Relaxed structures: CaRhO6Br

Biaxial strain was applied to CaRhO6Br in the (0001) plane. Positive strain is tensile. Indices refer to the conventional cell of the ordered crystal (P312). The atoms and the rest of the lattice relaxed, so that the only stress is the imposed one.

CaRhO6Br (P312), relaxed in HSE06 (VASP):
{"group": "P312", "cell": {"a": 5.012, "c": 5.033}, "sites": [["Br", "1f", "2/3", "1/3", 0.5], ["Ca", "1a", 0, 0, 0], ["O", "6l", 0.3798, 0.0273, 0.703], ["Rh", "1d", "1/3", "2/3", 0.5]]}

CaRhO6Br (P312), relaxed in PBEsol (GPAW):
{"group": "P312", "cell": {"a": 5.109, "c": 4.968}, "sites": [["Br", "1f", "2/3", "1/3", 0.5], ["Ca", "1a", 0, 0, 0], ["O", "6l", 0.3679, 0.0057, 0.712], ["Rh", "1d", "1/3", "2/3", 0.5]]}

CaRhO6Br (P312), relaxed in BLYP (VASP):
{"group": "P312", "cell": {"a": 5.235, "c": 5.068}, "sites": [["Br", "1f", "2/3", "1/3", 0.5], ["Ca", "1a", 0, 0, 0], ["O", "6l", 0.3659, 0.0016, 0.7123], ["Rh", "1d", "1/3", "2/3", 0.5]]}

CaRhO6Br (P312), -2.4% biaxial strain in the (0001) plane, relaxed in HSE06 (VASP) (doubtful: two programs disagree under PBEsol):
{"group": "P312", "cell": {"a": 4.891, "c": 5.139}, "sites": [["Br", "1f", "2/3", "1/3", 0.5], ["Ca", "1a", 0, 0, 0], ["O", "6l", 0.3758, 0.0272, 0.7009], ["Rh", "1d", "1/3", "2/3", 0.5]]}

CaRhO6Br (P312), -2.4% biaxial strain in the (0001) plane, relaxed in PBEsol (GPAW) (doubtful: two programs disagree under PBEsol):
{"group": "P312", "cell": {"a": 4.986, "c": 5.088}, "sites": [["Br", "1f", "2/3", "1/3", 0.5], ["Ca", "1a", 0, 0, 0], ["O", "6l", 0.3665, 0.0084, 0.7096], ["Rh", "1d", "1/3", "2/3", 0.5]]}

CaRhO6Br (P312), -2.4% biaxial strain in the (0001) plane, relaxed in r2SCAN (VASP) (doubtful: two programs disagree under PBEsol):
{"group": "P312", "cell": {"a": 4.946, "c": 5.128}, "sites": [["Br", "1f", "2/3", "1/3", 0.5], ["Ca", "1a", 0, 0, 0], ["O", "6l", 0.371, 0.0175, 0.7057], ["Rh", "1d", "1/3", "2/3", 0.5]]}

CaRhO6Br (P312), -2.4% biaxial strain in the (0001) plane, relaxed in BLYP (VASP):
{"group": "P312", "cell": {"a": 5.109, "c": 5.175}, "sites": [["Br", "1f", "2/3", "1/3", 0.5], ["Ca", "1a", 0, 0, 0], ["O", "6l", 0.3659, 0.0055, 0.7102], ["Rh", "1d", "1/3", "2/3", 0.5]]}

CaRhO6Br (P312), -1.2% biaxial strain in the (0001) plane, relaxed in HSE06 (VASP) (doubtful: two programs disagree under PBEsol):
{"group": "P312", "cell": {"a": 4.951, "c": 5.086}, "sites": [["Br", "1f", "2/3", "1/3", 0.5], ["Ca", "1a", 0, 0, 0], ["O", "6l", 0.3779, 0.0272, 0.7019], ["Rh", "1d", "1/3", "2/3", 0.5]]}

CaRhO6Br (P312), -1.2% biaxial strain in the (0001) plane, relaxed in PBEsol (GPAW) (doubtful: two programs disagree under PBEsol):
{"group": "P312", "cell": {"a": 5.048, "c": 5.027}, "sites": [["Br", "1f", "2/3", "1/3", 0.5], ["Ca", "1a", 0, 0, 0], ["O", "6l", 0.3673, 0.007, 0.7109], ["Rh", "1d", "1/3", "2/3", 0.5]]}

CaRhO6Br (P312), -1.2% biaxial strain in the (0001) plane, relaxed in r2SCAN (VASP) (doubtful: two programs disagree under PBEsol):
{"group": "P312", "cell": {"a": 5.007, "c": 5.071}, "sites": [["Br", "1f", "2/3", "1/3", 0.5], ["Ca", "1a", 0, 0, 0], ["O", "6l", 0.3722, 0.0164, 0.707], ["Rh", "1d", "1/3", "2/3", 0.5]]}

CaRhO6Br (P312), -1.2% biaxial strain in the (0001) plane, relaxed in BLYP (VASP):
{"group": "P312", "cell": {"a": 5.172, "c": 5.121}, "sites": [["Br", "1f", "2/3", "1/3", 0.5], ["Ca", "1a", 0, 0, 0], ["O", "6l", 0.3661, 0.0036, 0.7112], ["Rh", "1d", "1/3", "2/3", 0.5]]}

CaRhO6Br (P312), +1.2% biaxial strain in the (0001) plane, relaxed in HSE06 (VASP):
{"group": "P312", "cell": {"a": 5.071, "c": 4.979}, "sites": [["Br", "1f", "2/3", "1/3", 0.5], ["Ca", "1a", 0, 0, 0], ["O", "6l", 0.3815, 0.0274, 0.7041], ["Rh", "1d", "1/3", "2/3", 0.5]]}

CaRhO6Br (P312), +1.2% biaxial strain in the (0001) plane, relaxed in PBEsol (GPAW):
{"group": "P312", "cell": {"a": 5.17, "c": 4.907}, "sites": [["Br", "1f", "2/3", "1/3", 0.5], ["Ca", "1a", 0, 0, 0], ["O", "6l", 0.368, 0.0039, 0.7133], ["Rh", "1d", "1/3", "2/3", 0.5]]}

CaRhO6Br (P312), +1.2% biaxial strain in the (0001) plane, relaxed in r2SCAN (VASP):
{"group": "P312", "cell": {"a": 5.129, "c": 4.958}, "sites": [["Br", "1f", "2/3", "1/3", 0.5], ["Ca", "1a", 0, 0, 0], ["O", "6l", 0.3735, 0.0138, 0.7096], ["Rh", "1d", "1/3", "2/3", 0.5]]}

CaRhO6Br (P312), +1.2% biaxial strain in the (0001) plane, relaxed in BLYP (VASP):
{"group": "P312", "cell": {"a": 5.298, "c": 5.015}, "sites": [["Br", "1f", "2/3", "1/3", 0.5], ["Ca", "1a", 0, 0, 0], ["O", "6l", 0.0006, 0.366, 0.7134], ["Rh", "1d", "1/3", "2/3", 0.5]]}

CaRhO6Br (P312), +2.4% biaxial strain in the (0001) plane, relaxed in HSE06 (VASP):
{"group": "P312", "cell": {"a": 5.132, "c": 4.927}, "sites": [["Br", "1f", "2/3", "1/3", 0.5], ["Ca", "1a", 0, 0, 0], ["O", "6l", 0.3829, 0.0276, 0.705], ["Rh", "1d", "1/3", "2/3", 0.5]]}

CaRhO6Br (P312), +2.4% biaxial strain in the (0001) plane, relaxed in PBEsol (GPAW):
{"group": "P312", "cell": {"a": 5.231, "c": 4.847}, "sites": [["Br", "1f", "2/3", "1/3", 0.5], ["Ca", "1a", 0, 0, 0], ["O", "6l", 0.3677, 0.0019, 0.7144], ["Rh", "1d", "1/3", "2/3", 0.5]]}

CaRhO6Br (P312), +2.4% biaxial strain in the (0001) plane, relaxed in r2SCAN (VASP):
{"group": "P312", "cell": {"a": 5.189, "c": 4.903}, "sites": [["Br", "1f", "2/3", "1/3", 0.5], ["Ca", "1a", 0, 0, 0], ["O", "6l", 0.3735, 0.012, 0.7109], ["Rh", "1d", "1/3", "2/3", 0.5]]}

CaRhO6Br (P312), +2.4% biaxial strain in the (0001) plane, relaxed in BLYP (VASP):
{"group": "P312", "cell": {"a": 5.361, "c": 4.96}, "sites": [["Br", "1f", "2/3", "1/3", 0.5], ["Ca", "1a", 0, 0, 0], ["O", "6l", 0.003, 0.3676, 0.7144], ["Rh", "1d", "1/3", "2/3", 0.5]]}

CaRhO6Br (P312), +2.4% biaxial strain in the (0001) plane, other dimensions held, relaxed in HSE06 (VASP):
{"group": "P312", "cell": {"a": 5.132, "c": 5.033}, "sites": [["Br", "1f", "2/3", "1/3", 0.5], ["Ca", "1a", 0, 0, 0], ["O", "6l", 0.3826, 0.0274, 0.7017], ["Rh", "1d", "1/3", "2/3", 0.5]]}

CaRhO6Br (P312), +2.4% biaxial strain in the (0001) plane, other dimensions held, relaxed in PBEsol (GPAW):
{"group": "P312", "cell": {"a": 5.231, "c": 4.967}, "sites": [["Br", "1f", "2/3", "1/3", 0.5], ["Ca", "1a", 0, 0, 0], ["O", "6l", 0.3673, 0.0016, 0.7105], ["Rh", "1d", "1/3", "2/3", 0.5]]}

CaRhO6Br (P312), +2.4% biaxial strain in the (0001) plane, other dimensions held, relaxed in r2SCAN (VASP):
{"group": "P312", "cell": {"a": 5.189, "c": 5.013}, "sites": [["Br", "1f", "2/3", "1/3", 0.5], ["Ca", "1a", 0, 0, 0], ["O", "6l", 0.3729, 0.0114, 0.7073], ["Rh", "1d", "1/3", "2/3", 0.5]]}

CaRhO6Br (P312), +2.4% biaxial strain in the (0001) plane, other dimensions held, relaxed in BLYP (VASP):
{"group": "P312", "cell": {"a": 5.361, "c": 5.068}, "sites": [["Br", "1f", "2/3", "1/3", 0.5], ["Ca", "1a", 0, 0, 0], ["O", "6l", 0.0033, 0.3677, 0.7111], ["Rh", "1d", "1/3", "2/3", 0.5]]}
